Relaxed crystal structures

H2O (I41/amd), relaxed in rev-vdW-DF2:
{"group": "I4_1/amd", "origin": 2, "cell": {"a": 4.724, "c": 6.806}, "sites": [["H", "16h", 0, 0.083, 0.1969], ["O", "8e", 0, 0.25, 0.1088]]}

H2O (Cmc21), relaxed in rev-vdW-DF2:
{"group": "Cmc2_1", "cell": {"a": 4.393, "b": 7.642, "c": 7.158}, "sites": [["O", "4a", 0, 0.6631, 0.0631], ["O", "4a", 0.5, 0.8305, -0.0608], ["H", "4a", 0, 0.6631, 0.2033], ["H", "4a", 0, 0.5374, 0.0225], ["H", "8b", 0.6829, 0.7653, -0.0138]]}

Zn(OH)2 (P21), relaxed in rev-vdW-DF2:
{"group": "P2_1", "cell": {"a": 3.052, "b": 5.549, "c": 5.163, "beta": 98.84}, "sites": [["Zn", "2a", 0.1939, 0, 0.3447], ["O", "2a", 0.2541, 0.6422, 0.4302], ["O", "2a", 0.3566, 0.4974, 0.9354], ["H", "2a", 0.2519, 0.5772, 0.2487], ["H", "2a", 0.4146, 0.328, 0.9867]]}

Cd(OH)2 (P21), relaxed in rev-vdW-DF2:
{"group": "P2_1", "cell": {"a": 3.513, "b": 4.911, "c": 5.694, "beta": 102.1}, "sites": [["Cd", "2a", 0.6965, 0.022, 0.3553], ["O", "2a", 0.7304, 0.5085, 0.3723], ["O", "2a", 0.1284, -0.0008, 0.097], ["H", "2a", 0.7405, 0.5212, 0.1991], ["H", "2a", 0.0622, 0.8099, 0.0402]]}

NaOH·H2O (Pc), relaxed in rev-vdW-DF2:
{"group": "Pc", "cell": {"a": 4.446, "b": 3.736, "c": 6.268, "beta": 85.59}, "sites": [["Na", "2a", 0, 0.2148, 0.04], ["O", "2a", 0.2752, 0.7039, 0.188], ["O", "2a", 0.6508, 0.15, 0.3605], ["H", "2a", 0.5096, 0.7769, -0.0078], ["H", "2a", 0.3915, 0.508, 0.2462], ["H", "2a", 0.5127, -0.0243, 0.2888]]}

TlOH·H2O (Pc), relaxed in rev-vdW-DF2:
{"group": "Pc", "cell": {"a": 4.831, "b": 4.195, "c": 6.959, "beta": 90.63}, "sites": [["Tl", "2a", 0, 0.2731, 0.015], ["O", "2a", 0.3231, 0.7417, 0.2071], ["O", "2a", 0.5944, 0.2125, 0.3779], ["H", "2a", 0.4932, 0.7733, 0.0056], ["H", "2a", 0.4282, 0.5585, 0.2611], ["H", "2a", 0.4946, 0.0314, 0.3065]]}

LiOH·H2O (Pma2), relaxed in rev-vdW-DF2:
{"group": "Pma2", "cell": {"a": 6.604, "b": 3.302, "c": 3.959}, "sites": [["Li", "2a", 0, 0, 0], ["O", "2b", 0, 0.5, 0.3077], ["O", "2c", 0.25, 0.1175, 0.7301], ["H", "2c", 0.25, 0.8688, 0.5973], ["H", "4d", 0.1002, 0.3665, 0.4691]]}

NaOH·H2O (Pc), relaxed in rev-vdW-DF2:
{"group": "Pc", "cell": {"a": 5.412, "b": 3.992, "c": 7.051, "beta": 126.39}, "sites": [["Na", "2a", 0, -0.1808, 0], ["O", "2a", 0.2037, 0.4146, -0.1178], ["O", "2a", 0.4895, 0.1613, 0.3083], ["H", "2a", 0.341, 0.588, -0.1304], ["H", "2a", 0.3315, 0.3125, 0.0457], ["H", "2a", 0.4579, -0.0474, 0.3633]]}

TlOH·H2O (Pc), relaxed in vdW-DF2:
{"group": "Pc", "cell": {"a": 5.046, "b": 4.33, "c": 7.183, "beta": 90.04}, "sites": [["Tl", "2a", 0, 0.2747, 0.015], ["O", "2a", 0.3047, 0.738, 0.2007], ["O", "2a", 0.5917, 0.2047, 0.3736], ["H", "2a", 0.4915, 0.7778, -0.0064], ["H", "2a", 0.4132, 0.5693, 0.2508], ["H", "2a", 0.4946, 0.039, 0.3038]]}
